Relaxed structures from a DFT study of Mn on Ir's site at the 1/2⟨110⟩ edge dislocation in Ir (Fm-3m)

They can include metastable forms and reference structures, such as a clean host or a free molecule. Learned potentials proposed many of the starting structures, and made any amorphous part.

The defect in the dipole's cell (Ir743Mn, net moment 2.8 μB), relaxed in PBEsol with the first 506 atoms held:
744
Lattice="42.242 0 0 0.0701 26.5451 2.3458 0 0 9.383" pbc="T T T"
Ir 2.668 1.22 0.73
Ir 16.853 1.278 0.72
Ir 5.489 1.352 0.706
Ir 8.315 1.439 0.677
Ir 11.181 1.449 0.669
Ir 14.026 1.4 0.69
Ir 28.224 7.383 0.734
Ir 30.926 7.353 0.733
Ir 33.63 7.372 0.733
Ir 36.332 7.435 0.734
Ir 25.526 7.457 0.736
Ir 39.026 7.532 0.736
Ir 22.84 7.565 0.741
Ir 41.702 7.654 0.747
Ir 39.303 0.955 0.769
Ir 42.103 1.085 0.75
Ir 20.177 7.7 0.76
Ir 2.107 7.796 0.775
Ir 17.555 7.863 0.803
Ir 4.707 7.96 0.83
Ir 7.276 8.044 0.896
Ir 9.841 8.022 0.949
Ir 12.414 8.031 0.931
Ir 14.977 8.009 0.867
Ir 6.8 3.602 1.431
Ir 9.733 3.622 1.377
Ir 12.665 3.618 1.392
Ir 37.836 3.08 1.538
Ir 21.181 3.238 1.515
Ir 40.616 3.198 1.523
Ir 1.162 3.329 1.503
Ir 18.383 3.382 1.49
Ir 3.962 3.468 1.474
Ir 15.565 3.534 1.456
Ir 26.924 9.634 1.507
Ir 29.598 9.582 1.502
Ir 32.273 9.576 1.502
Ir 34.949 9.616 1.505
Ir 24.257 9.728 1.515
Ir 37.622 9.698 1.511
Ir 40.283 9.813 1.522
Ir 0.686 9.95 1.541
Ir 21.604 9.854 1.529
Ir 40.096 16.521 1.542
Ir 35.063 2.984 1.55
Ir 18.97 10.005 1.554
Ir 3.313 10.1 1.57
Ir 5.931 10.223 1.606
Ir 13.737 10.248 1.623
Ir 16.351 10.158 1.589
Ir 8.541 10.271 1.633
Ir 11.137 10.272 1.638
Ir 0.492 16.664 1.564
Ir 3.149 16.787 1.577
Ir 16.514 16.827 1.579
Ir 5.818 16.881 1.584
Ir 8.494 16.936 1.588
Ir 11.169 16.945 1.59
Ir 13.844 16.908 1.586
Ir 8.284 5.759 2.011
Ir 11.192 5.761 1.983
Ir 14.15 5.728 2.069
Ir 17.116 5.632 2.23
Ir 5.264 5.703 2.182
Ir 30.916 5.138 2.314
Ir 25.435 5.249 2.306
Ir 28.178 5.171 2.312
Ir 33.652 5.159 2.313
Ir 36.393 5.227 2.308
Ir 39.138 5.327 2.3
Ir 22.684 5.359 2.296
Ir 41.892 5.447 2.288
Ir 19.923 5.49 2.277
Ir 2.424 5.579 2.26
Ir 36.253 11.873 2.282
Ir 38.904 11.98 2.296
Ir 41.544 12.115 2.315
Ir 20.355 12.164 2.323
Ir 1.937 12.261 2.339
Ir 38.68 18.671 2.3
Ir 41.312 18.822 2.337
Ir 40.864 25.39 2.347
Ir 1.424 25.523 2.329
Ir 4.221 25.648 2.309
Ir 18.241 25.573 2.321
Ir 7.017 25.749 2.291
Ir 15.44 25.696 2.301
Ir 9.823 25.798 2.282
Ir 12.638 25.779 2.285
Ir 17.726 12.317 2.352
Ir 4.569 12.395 2.368
Ir 15.094 12.433 2.383
Ir 7.204 12.476 2.398
Ir 9.835 12.503 2.415
Ir 12.462 12.49 2.409
Ir 1.739 18.95 2.353
Ir 4.428 19.056 2.357
Ir 7.128 19.131 2.358
Ir 15.235 19.091 2.356
Ir 9.832 19.166 2.358
Ir 12.534 19.152 2.358
Ir 38.052 25.254 2.368
Ir 6.901 1.404 3.036
Ir 12.611 1.437 3.022
Ir 9.741 1.451 3.015
Ir 37.904 0.892 3.124
Ir 40.702 1.019 3.105
Ir 1.263 1.153 3.086
Ir 18.266 1.205 3.077
Ir 4.078 1.289 3.065
Ir 15.44 1.345 3.052
Ir 26.874 7.415 3.08
Ir 29.575 7.362 3.079
Ir 32.278 7.357 3.079
Ir 34.981 7.399 3.079
Ir 24.181 7.507 3.083
Ir 37.68 7.48 3.08
Ir 21.505 7.63 3.094
Ir 40.367 7.59 3.086
Ir 0.788 7.722 3.104
Ir 18.86 7.777 3.123
Ir 3.413 7.877 3.145
Ir 37.529 14.145 3.074
Ir 40.161 14.284 3.102
Ir 0.554 14.429 3.126
Ir 19.109 14.479 3.132
Ir 3.196 14.561 3.144
Ir 16.465 14.604 3.149
Ir 0.226 21.094 3.146
Ir 2.979 21.211 3.135
Ir 5.723 21.307 3.128
Ir 13.938 21.339 3.125
Ir 16.682 21.254 3.132
Ir 8.463 21.368 3.123
Ir 11.2 21.38 3.123
Ir 16.264 7.949 3.179
Ir 5.994 8.019 3.209
Ir 13.695 8.034 3.247
Ir 5.849 14.661 3.157
Ir 8.505 14.715 3.168
Ir 11.159 14.723 3.171
Ir 13.813 14.687 3.163
Ir 39.701 20.963 3.17
Ir 8.557 8.041 3.273
Ir 11.129 8.018 3.297
Ir 8.262 3.624 3.741
Ir 11.193 3.619 3.722
Ir 19.783 3.308 3.849
Ir 2.56 3.398 3.836
Ir 5.374 3.54 3.803
Ir 16.979 3.456 3.82
Ir 14.134 3.597 3.773
Ir 28.261 9.602 3.85
Ir 30.936 9.573 3.847
Ir 33.611 9.59 3.849
Ir 36.449 3.028 3.89
Ir 39.225 3.137 3.877
Ir 42.009 3.262 3.859
Ir 25.59 9.676 3.856
Ir 36.286 9.652 3.853
Ir 22.928 9.787 3.867
Ir 38.954 9.752 3.861
Ir 20.285 9.927 3.886
Ir 41.608 9.879 3.876
Ir 2.001 10.024 3.9
Ir 17.659 10.085 3.916
Ir 4.623 10.17 3.934
Ir 38.783 16.446 3.872
Ir 41.413 16.594 3.9
Ir 1.818 16.728 3.917
Ir 4.482 16.838 3.927
Ir 17.845 16.773 3.92
Ir 7.156 16.914 3.933
Ir 9.832 16.946 3.935
Ir 12.507 16.933 3.934
Ir 15.18 16.873 3.929
Ir 40.962 23.214 3.93
Ir 1.507 23.342 3.911
Ir 4.286 23.459 3.897
Ir 7.058 23.548 3.886
Ir 15.374 23.501 3.892
Ir 9.83 23.593 3.882
Ir 12.601 23.575 3.884
Ir 15.043 10.213 3.953
Ir 7.238 10.257 3.968
Ir 9.84 10.274 3.984
Ir 12.435 10.265 3.979
Ir 9.744 5.763 4.33
Ir 6.777 5.737 4.43
Ir 12.648 5.752 4.35
Ir 15.676 5.691 4.517
Ir 24.061 5.301 4.647
Ir 37.765 5.274 4.65
Ir 21.305 5.423 4.634
Ir 40.514 5.385 4.641
Ir 1.031 5.513 4.623
Ir 3.833 5.646 4.58
Ir 18.526 5.561 4.604
Ir 34.925 11.836 4.621
Ir 37.58 11.921 4.634
Ir 5.619 25.703 4.646
Ir 14.04 25.745 4.637
Ir 8.418 25.781 4.63
Ir 11.232 25.798 4.628
Ir 29.547 5.148 4.66
Ir 32.284 5.142 4.66
Ir 26.807 5.205 4.655
Ir 35.022 5.188 4.657
Ir 40.225 12.045 4.651
Ir 0.62 12.187 4.672
Ir 19.04 12.241 4.683
Ir 3.253 12.332 4.699
Ir 5.886 12.443 4.729
Ir 16.41 12.382 4.713
Ir 13.778 12.468 4.744
Ir 39.99 18.75 4.668
Ir 0.401 18.888 4.692
Ir 3.081 19.006 4.701
Ir 16.582 19.046 4.701
Ir 5.777 19.098 4.703
Ir 13.885 19.127 4.703
Ir 8.48 19.154 4.704
Ir 11.183 19.165 4.704
Ir 39.46 25.323 4.703
Ir 42.266 25.457 4.684
Ir 2.823 25.587 4.665
Ir 16.84 25.638 4.656
Ir 8.52 12.495 4.755
Ir 11.148 12.501 4.761
Ir 42.103 1.085 5.442
Ir 2.668 1.22 5.422
Ir 16.853 1.279 5.411
Ir 5.489 1.353 5.398
Ir 8.315 1.439 5.369
Ir 11.181 1.449 5.36
Ir 14.027 1.4 5.381
Ir 28.224 7.383 5.425
Ir 30.926 7.353 5.424
Ir 33.63 7.372 5.425
Ir 36.332 7.435 5.425
Ir 25.526 7.457 5.427
Ir 39.026 7.532 5.428
Ir 22.84 7.565 5.433
Ir 41.702 7.653 5.439
Ir 38.845 14.211 5.434
Ir 39.303 0.955 5.46
Ir 20.177 7.7 5.451
Ir 2.107 7.796 5.467
Ir 17.555 7.863 5.494
Ir 4.706 7.96 5.521
Ir 41.478 14.357 5.46
Ir 1.874 14.498 5.481
Ir 17.789 14.546 5.487
Ir 4.521 14.617 5.497
Ir 7.177 14.694 5.509
Ir 9.832 14.725 5.517
Ir 12.485 14.711 5.514
Ir 15.139 14.652 5.502
Ir 41.089 21.03 5.501
Ir 1.604 21.155 5.486
Ir 4.352 21.263 5.477
Ir 7.094 21.343 5.471
Ir 15.309 21.3 5.474
Ir 9.832 21.38 5.468
Ir 12.568 21.366 5.469
Ir 7.276 8.044 5.588
Ir 9.841 8.022 5.641
Ir 12.414 8.031 5.622
Ir 14.977 8.009 5.559
Ir 15.564 3.534 6.148
Ir 6.8 3.602 6.122
Ir 9.733 3.622 6.068
Ir 12.665 3.618 6.084
Ir 35.063 2.984 6.241
Ir 37.836 3.08 6.229
Ir 21.181 3.238 6.207
Ir 40.616 3.198 6.214
Ir 1.162 3.329 6.194
Ir 18.384 3.381 6.181
Ir 3.962 3.468 6.166
Ir 26.924 9.634 6.198
Ir 29.598 9.582 6.194
Ir 32.273 9.576 6.193
Ir 34.949 9.616 6.197
Ir 24.257 9.728 6.206
Ir 37.622 9.698 6.203
Ir 40.283 9.813 6.213
Ir 0.686 9.95 6.232
Ir 21.604 9.854 6.221
Ir 18.97 10.005 6.245
Ir 40.096 16.521 6.234
Ir 2.897 23.403 6.249
Ir 16.763 23.449 6.244
Ir 5.673 23.508 6.236
Ir 13.988 23.544 6.232
Ir 8.444 23.577 6.229
Ir 11.215 23.592 6.228
Ir 3.313 10.1 6.262
Ir 5.931 10.223 6.298
Ir 13.737 10.248 6.314
Ir 16.351 10.158 6.28
Ir 8.541 10.271 6.324
Ir 11.137 10.272 6.33
Ir 0.492 16.664 6.256
Ir 3.149 16.787 6.269
Ir 16.514 16.827 6.271
Ir 5.818 16.881 6.276
Ir 8.494 16.936 6.28
Ir 11.169 16.945 6.281
Ir 13.844 16.908 6.277
Ir 39.565 23.145 6.288
Ir 0.115 23.28 6.266
Ir 8.284 5.759 6.702
Ir 11.192 5.761 6.675
Ir 14.15 5.728 6.76
Ir 17.116 5.632 6.922
Ir 5.264 5.703 6.873
Ir 30.916 5.138 7.006
Ir 25.435 5.249 6.998
Ir 28.178 5.17 7.004
Ir 33.652 5.159 7.005
Ir 36.393 5.227 7
Ir 39.138 5.327 6.992
Ir 22.684 5.359 6.987
Ir 41.892 5.447 6.98
Ir 19.923 5.49 6.968
Ir 2.424 5.579 6.952
Ir 36.253 11.873 6.973
Ir 38.904 11.98 6.988
Ir 41.544 12.115 7.006
Ir 20.355 12.164 7.015
Ir 1.936 12.261 7.031
Ir 17.726 12.317 7.043
Ir 38.68 18.671 6.992
Ir 41.312 18.822 7.029
Ir 1.739 18.95 7.044
Ir 4.428 19.056 7.048
Ir 7.128 19.131 7.049
Ir 15.235 19.091 7.048
Ir 9.832 19.166 7.05
Ir 12.534 19.152 7.049
Ir 40.864 25.39 7.039
Ir 1.424 25.523 7.02
Ir 4.221 25.648 7.001
Ir 18.241 25.573 7.013
Ir 7.017 25.749 6.983
Ir 15.441 25.696 6.992
Ir 9.823 25.798 6.973
Ir 12.638 25.779 6.977
Ir 4.569 12.395 7.059
Ir 15.094 12.433 7.075
Ir 7.204 12.476 7.089
Ir 9.835 12.503 7.106
Ir 12.462 12.49 7.101
Ir 38.052 25.254 7.06
Ir 15.44 1.345 7.743
Ir 6.901 1.405 7.728
Ir 12.611 1.437 7.714
Ir 9.741 1.451 7.706
Ir 37.904 0.892 7.816
Ir 40.702 1.019 7.797
Ir 1.264 1.153 7.778
Ir 18.266 1.205 7.769
Ir 4.078 1.289 7.756
Ir 26.874 7.415 7.772
Ir 29.575 7.362 7.77
Ir 32.278 7.357 7.77
Ir 34.981 7.399 7.771
Ir 24.181 7.507 7.775
Ir 37.68 7.48 7.772
Ir 21.505 7.63 7.786
Ir 40.367 7.59 7.777
Ir 0.788 7.722 7.796
Ir 18.86 7.777 7.815
Ir 3.413 7.877 7.837
Ir 37.529 14.145 7.766
Ir 40.161 14.284 7.794
Ir 0.554 14.429 7.817
Ir 19.109 14.479 7.824
Ir 3.196 14.561 7.835
Ir 16.465 14.604 7.841
Ir 5.849 14.661 7.849
Ir 0.226 21.094 7.838
Ir 2.979 21.211 7.827
Ir 5.723 21.307 7.819
Ir 13.938 21.339 7.817
Ir 16.682 21.254 7.824
Ir 8.463 21.368 7.815
Ir 11.2 21.38 7.814
Ir 16.264 7.949 7.87
Ir 5.994 8.019 7.9
Ir 13.695 8.034 7.938
Ir 8.505 14.715 7.86
Ir 11.159 14.723 7.863
Ir 13.813 14.687 7.855
Ir 39.701 20.963 7.862
Ir 8.558 8.041 7.964
Ir 11.129 8.018 7.988
Ir 8.262 3.625 8.433
Ir 11.194 3.619 8.413
Ir 19.783 3.308 8.541
Ir 2.56 3.398 8.527
Ir 5.374 3.54 8.494
Ir 16.979 3.456 8.511
Ir 14.134 3.597 8.465
Ir 28.261 9.602 8.542
Ir 30.935 9.573 8.539
Ir 33.611 9.59 8.54
Ir 25.59 9.676 8.547
Ir 36.286 9.652 8.545
Ir 36.449 3.028 8.582
Ir 39.225 3.137 8.568
Ir 42.009 3.262 8.551
Ir 22.928 9.787 8.558
Ir 38.954 9.752 8.553
Ir 20.285 9.927 8.577
Ir 41.608 9.879 8.567
Ir 2.001 10.024 8.591
Ir 17.659 10.085 8.608
Ir 4.623 10.17 8.625
Ir 15.043 10.213 8.644
Ir 38.783 16.446 8.564
Ir 41.413 16.594 8.592
Ir 1.818 16.728 8.609
Ir 4.482 16.838 8.619
Ir 17.845 16.773 8.612
Ir 7.156 16.914 8.624
Ir 9.832 16.946 8.627
Ir 12.507 16.933 8.625
Ir 15.18 16.873 8.62
Ir 40.962 23.214 8.622
Ir 1.507 23.342 8.603
Ir 4.286 23.459 8.588
Ir 7.058 23.548 8.577
Ir 15.374 23.501 8.583
Ir 9.83 23.593 8.574
Ir 12.601 23.575 8.575
Ir 7.238 10.257 8.659
Ir 9.84 10.274 8.675
Ir 12.435 10.265 8.671
Ir 9.744 5.764 9.022
Ir 12.648 5.752 9.041
Ir 6.776 5.737 9.122
Ir 15.676 5.691 9.209
Ir 26.807 5.205 9.347
Ir 35.022 5.188 9.348
Ir 24.061 5.301 9.339
Ir 37.765 5.274 9.342
Ir 21.305 5.423 9.326
Ir 40.515 5.385 9.332
Ir 1.031 5.513 9.315
Ir 3.833 5.646 9.271
Ir 18.526 5.561 9.295
Ir 34.925 11.836 9.313
Ir 37.58 11.921 9.326
Ir 40.225 12.045 9.342
Ir 16.84 25.638 9.348
Ir 5.619 25.703 9.337
Ir 14.04 25.745 9.329
Ir 8.418 25.781 9.322
Ir 11.232 25.798 9.319
Ir 29.547 5.148 9.351
Ir 32.284 5.142 9.352
Ir 0.62 12.187 9.363
Ir 19.04 12.241 9.374
Ir 3.253 12.332 9.39
Ir 5.886 12.443 9.421
Ir 16.41 12.382 9.404
Ir 8.52 12.495 9.446
Ir 13.777 12.468 9.436
Ir 39.99 18.75 9.36
Ir 0.401 18.888 9.384
Ir 3.081 19.006 9.393
Ir 16.582 19.046 9.392
Ir 5.777 19.098 9.395
Ir 13.885 19.127 9.395
Ir 8.48 19.154 9.395
Ir 11.183 19.165 9.395
Ir 39.46 25.323 9.395
Ir 42.266 25.457 9.375
Ir 2.823 25.587 9.356
Ir 11.148 12.501 9.452
Ir 38.845 14.211 10.126
Ir 41.478 14.357 10.152
Ir 1.874 14.498 10.172
Ir 17.789 14.546 10.179
Ir 4.521 14.617 10.188
Ir 7.177 14.694 10.201
Ir 9.832 14.725 10.209
Ir 12.485 14.711 10.206
Ir 15.139 14.652 10.194
Ir 41.089 21.03 10.192
Ir 1.604 21.155 10.178
Ir 4.352 21.263 10.168
Ir 7.094 21.343 10.162
Ir 15.309 21.3 10.166
Ir 9.832 21.38 10.16
Ir 12.568 21.366 10.161
Ir 2.897 23.403 10.941
Ir 16.763 23.449 10.936
Ir 5.673 23.508 10.928
Ir 13.988 23.544 10.924
Ir 8.444 23.577 10.92
Ir 11.215 23.592 10.92
Ir 39.565 23.145 10.979
Ir 0.115 23.28 10.957
Ir 19.675 1.132 0.742
Ir 30.895 0.716 0.807
Ir 33.709 0.748 0.805
Ir 28.088 0.756 0.802
Ir 36.507 0.835 0.788
Ir 25.289 0.859 0.781
Ir 22.485 0.991 0.762
Ir 26.748 3.001 1.548
Ir 23.97 3.107 1.533
Ir 29.656 16.249 1.457
Ir 32.25 16.25 1.455
Ir 27.052 16.296 1.48
Ir 34.856 16.273 1.474
Ir 24.436 16.412 1.516
Ir 37.472 16.373 1.509
Ir 21.813 16.567 1.547
Ir 29.521 2.936 1.555
Ir 32.291 2.929 1.554
Ir 19.173 16.711 1.567
Ir 30.954 18.509 2.138
Ir 28.385 18.514 2.179
Ir 33.527 18.472 2.175
Ir 36.093 18.517 2.241
Ir 28.288 11.824 2.272
Ir 30.942 11.796 2.265
Ir 33.596 11.812 2.27
Ir 25.636 11.9 2.285
Ir 22.99 12.017 2.301
Ir 25.829 18.555 2.255
Ir 23.237 18.719 2.307
Ir 20.598 18.867 2.34
Ir 21.049 25.434 2.341
Ir 17.926 18.993 2.352
Ir 26.698 25.147 2.391
Ir 29.518 25.068 2.416
Ir 32.401 25.067 2.42
Ir 35.232 25.133 2.395
Ir 23.868 25.286 2.363
Ir 29.634 14.026 3.026
Ir 32.261 14.02 3.024
Ir 27.005 14.077 3.048
Ir 34.894 14.054 3.044
Ir 26.688 0.802 3.138
Ir 35.111 0.787 3.144
Ir 23.892 0.918 3.117
Ir 21.079 1.062 3.099
Ir 24.371 14.179 3.079
Ir 21.742 14.331 3.109
Ir 19.434 21.14 3.142
Ir 29.49 0.727 3.152
Ir 32.298 0.717 3.152
Ir 36.872 20.836 3.234
Ir 24.991 20.862 3.219
Ir 22.184 21.006 3.162
Mn 27.979 20.757 3.37
Ir 33.91 20.765 3.399
Ir 30.982 20.761 3.46
Ir 25.745 16.34 3.842
Ir 28.356 16.28 3.809
Ir 30.951 16.251 3.798
Ir 33.55 16.253 3.807
Ir 36.163 16.312 3.837
Ir 30.906 2.924 3.901
Ir 33.674 2.947 3.898
Ir 25.36 3.05 3.887
Ir 28.135 2.96 3.898
Ir 22.579 3.168 3.87
Ir 23.127 16.489 3.878
Ir 20.495 16.641 3.904
Ir 20.942 23.26 3.924
Ir 18.154 23.391 3.906
Ir 26.6 22.932 3.986
Ir 29.449 22.867 4.039
Ir 35.339 22.943 3.997
Ir 23.743 23.109 3.95
Ir 38.166 23.076 3.956
Ir 32.443 22.891 4.055
Ir 29.671 18.523 4.486
Ir 32.244 18.49 4.494
Ir 29.616 11.803 4.613
Ir 32.269 11.797 4.612
Ir 26.962 11.855 4.623
Ir 24.311 11.953 4.638
Ir 27.105 18.499 4.56
Ir 34.809 18.479 4.553
Ir 24.535 18.625 4.624
Ir 37.382 18.587 4.618
Ir 21.671 12.089 4.657
Ir 21.922 18.796 4.672
Ir 19.264 18.932 4.693
Ir 25.272 25.217 4.718
Ir 36.644 25.19 4.726
Ir 22.454 25.362 4.697
Ir 19.644 25.505 4.677
Ir 28.107 25.097 4.751
Ir 30.971 25.063 4.765
Ir 33.822 25.093 4.758
Ir 19.675 1.132 5.434
Ir 28.32 14.044 5.379
Ir 30.948 14.018 5.367
Ir 33.577 14.03 5.377
Ir 25.687 14.118 5.409
Ir 36.211 14.091 5.405
Ir 23.057 14.253 5.441
Ir 30.9 0.72 5.503
Ir 33.709 0.747 5.496
Ir 28.087 0.753 5.495
Ir 36.507 0.835 5.48
Ir 25.287 0.859 5.476
Ir 22.486 0.989 5.454
Ir 20.426 14.406 5.467
Ir 23.595 20.933 5.525
Ir 38.299 20.896 5.537
Ir 20.809 21.076 5.497
Ir 18.057 21.2 5.482
Ir 26.553 20.811 5.648
Ir 35.411 20.792 5.66
Ir 29.486 20.761 5.791
Ir 32.405 20.754 5.796
Ir 32.25 16.246 6.145
Ir 29.655 16.256 6.146
Ir 29.52 2.936 6.246
Ir 32.292 2.93 6.246
Ir 26.749 3.001 6.239
Ir 23.97 3.107 6.225
Ir 27.052 16.286 6.173
Ir 34.856 16.272 6.166
Ir 24.436 16.408 6.206
Ir 37.472 16.373 6.2
Ir 21.813 16.567 6.239
Ir 19.173 16.711 6.259
Ir 25.158 23.025 6.301
Ir 36.763 23.006 6.319
Ir 22.345 23.187 6.282
Ir 19.547 23.327 6.261
Ir 28.027 22.909 6.368
Ir 30.948 22.892 6.394
Ir 33.896 22.896 6.376
Ir 30.957 18.506 6.826
Ir 25.826 18.548 6.934
Ir 28.388 18.485 6.868
Ir 33.527 18.474 6.865
Ir 36.093 18.518 6.933
Ir 28.289 11.824 6.963
Ir 30.942 11.795 6.957
Ir 33.596 11.811 6.962
Ir 25.635 11.899 6.977
Ir 22.989 12.017 6.993
Ir 23.237 18.717 6.999
Ir 20.597 18.867 7.031
Ir 17.926 18.993 7.044
Ir 21.048 25.434 7.032
Ir 26.69 25.148 7.077
Ir 29.535 25.074 7.108
Ir 32.396 25.066 7.112
Ir 35.232 25.132 7.086
Ir 23.87 25.284 7.054
Ir 29.635 14.027 7.716
Ir 32.261 14.02 7.715
Ir 27.004 14.076 7.739
Ir 34.894 14.053 7.736
Ir 29.49 0.73 7.845
Ir 32.305 0.725 7.847
Ir 26.687 0.804 7.831
Ir 35.109 0.786 7.834
Ir 23.888 0.922 7.81
Ir 21.082 1.061 7.79
Ir 24.371 14.18 7.771
Ir 21.742 14.33 7.8
Ir 19.434 21.14 7.834
Ir 36.882 20.835 7.923
Ir 24.984 20.858 7.892
Ir 22.194 21.007 7.856
Ir 28.04 20.778 8.103
Ir 30.976 20.756 8.149
Ir 33.878 20.766 8.103
Ir 25.744 16.343 8.534
Ir 28.357 16.267 8.504
Ir 30.953 16.251 8.49
Ir 33.551 16.252 8.498
Ir 36.164 16.313 8.528
Ir 30.906 2.925 8.592
Ir 28.135 2.963 8.59
Ir 33.677 2.951 8.591
Ir 25.36 3.051 8.578
Ir 22.577 3.171 8.562
Ir 23.126 16.488 8.57
Ir 20.496 16.642 8.596
Ir 23.747 23.114 8.644
Ir 38.167 23.076 8.649
Ir 20.943 23.259 8.616
Ir 18.154 23.39 8.597
Ir 26.564 22.947 8.674
Ir 35.341 22.937 8.686
Ir 29.503 22.894 8.752
Ir 32.417 22.899 8.75
Ir 27.107 18.497 9.249
Ir 29.669 18.506 9.189
Ir 32.246 18.49 9.186
Ir 34.808 18.478 9.244
Ir 29.615 11.805 9.304
Ir 32.268 11.8 9.304
Ir 26.961 11.856 9.315
Ir 24.311 11.954 9.33
Ir 21.671 12.089 9.349
Ir 24.537 18.626 9.32
Ir 37.381 18.588 9.31
Ir 21.922 18.796 9.364
Ir 19.265 18.934 9.385
Ir 28.105 25.102 9.433
Ir 33.82 25.091 9.446
Ir 25.284 25.212 9.412
Ir 36.642 25.189 9.417
Ir 22.454 25.362 9.388
Ir 19.644 25.505 9.368
Ir 30.962 25.068 9.465
Ir 28.319 14.043 10.073
Ir 30.947 14.024 10.06
Ir 33.576 14.031 10.069
Ir 25.687 14.121 10.101
Ir 36.211 14.092 10.096
Ir 23.057 14.253 10.132
Ir 20.427 14.406 10.159
Ir 23.609 20.936 10.219
Ir 38.298 20.897 10.231
Ir 20.81 21.075 10.186
Ir 18.055 21.2 10.174
Ir 26.473 20.805 10.329
Ir 35.414 20.792 10.343
Ir 29.508 20.757 10.515
Ir 32.399 20.756 10.485
Ir 25.168 23.031 11.013
Ir 36.76 23.007 11.011
Ir 22.345 23.185 10.973
Ir 19.547 23.327 10.952
Ir 28.009 22.89 11.056
Ir 30.946 22.894 11.118
Ir 33.898 22.896 11.063
